Relaxed structures from a DFT study of the aqueous cleavage of the Ge-H bond of GeF3-H by HF; 3 further explicit waters

They can include metastable forms and fragments. Learned potentials proposed many of the starting structures.

The reactants' complex (4 F, 1 Ge, 8 H and 3 O atoms, singlet), relaxed in B3LYP-D4 in a continuum of water:
16
pbc="F F F"
F -1.533 1.834 1.065
Ge -1.377 1.632 -0.667
F -2.402 0.248 -0.983
F -2.322 2.961 -1.287
H 0.035 1.53 -1.191
F 2.241 0.49 0.952
O -0.54 -1.913 -0.031
O 0.238 -0.353 2.004
O 1.634 -0.903 -1.39
H 1.392 0.16 1.426
H -1.339 -1.539 -0.437
H 0.202 -1.625 -0.617
H -0.141 -0.957 1.302
H -0.406 0.371 2.094
H 2.326 -1.548 -1.603
H 1.991 -0.388 -0.637

The products' complex (4 F, 1 Ge, 8 H and 3 O atoms, singlet), relaxed in B3LYP-D4 in a continuum of water:
16
pbc="F F F"
F 1.853 -0.106 2.26
Ge 1.128 -0.796 0.775
F 2.262 -2.178 0.671
F -0.119 -1.727 1.667
H 0.258 3.429 -0.195
F 2.131 0.232 -0.311
O -0.212 0.698 0.797
O -2.148 -0.297 -0.731
O 0.221 -1.494 -0.882
H -2.52 0.208 -1.472
H 0.137 1.537 0.438
H -1.048 0.491 0.289
H 0.976 3.193 -0.299
H -2.896 -0.76 -0.317
H -0.719 -1.169 -0.99
H 0.696 -1.262 -1.701

An intermediate (4 F, 1 Ge, 8 H and 3 O atoms, singlet), relaxed in B3LYP-D4 in a continuum of water:
16
pbc="F F F"
F 1.25 0.789 -1.426
Ge -0.408 0.603 -2.072
F -1.641 0.879 -0.806
F -0.428 2.398 -2.437
H -0.727 0.148 -3.485
F -0.329 -1.195 -1.462
O 2.299 -0.158 0.987
O -1.743 -0.097 1.809
O 0.176 -1.582 1.014
H 1.047 -1.037 1.11
H 2.351 0.517 1.683
H 2.086 0.33 0.166
H -1.832 0.402 0.972
H -1.504 0.563 2.48
H -0.025 -1.544 0.027
H -0.572 -1.016 1.441

An intermediate (4 F, 1 Ge, 8 H and 3 O atoms, singlet), relaxed in B3LYP-D4 in a continuum of water:
16
pbc="F F F"
F 1.959 0.777 0.058
Ge 1.982 -0.484 1.304
F 3.6 0.085 1.914
F 1.18 0.091 2.774
H 2.361 -1.925 1.024
F -0.238 -1.653 -1.87
O -1.559 0.333 -2.202
O -1.601 1.149 0.416
O 0.061 -0.938 0.709
H -1.218 2.011 0.645
H -0.79 -0.806 -2.059
H -1.619 0.742 -1.302
H -1.116 0.989 -2.765
H -0.568 -0.162 0.684
H -2.459 1.118 0.87
H 0.025 -1.328 -0.198

An intermediate (4 F, 1 Ge, 8 H and 3 O atoms, singlet), relaxed in B3LYP-D4 in a continuum of water:
16
pbc="F F F"
F -1.194 0.708 -0.104
Ge -0.766 -0.746 0.88
F -1.98 -0.198 2.149
F 0.629 0.156 1.69
H -0.549 -2.137 1.471
F 0.357 -1.217 -0.616
O -2.382 -1.601 -0.265
O 2.19 1.83 0.315
O 1.777 0.496 -1.731
H 1.164 -0.228 -1.343
H -3.046 -0.957 -0.567
H -2.877 -2.29 0.214
H 1.608 1.318 0.929
H 1.821 2.728 0.286
H 1.979 1.15 -0.905
H 1.269 0.989 -2.401
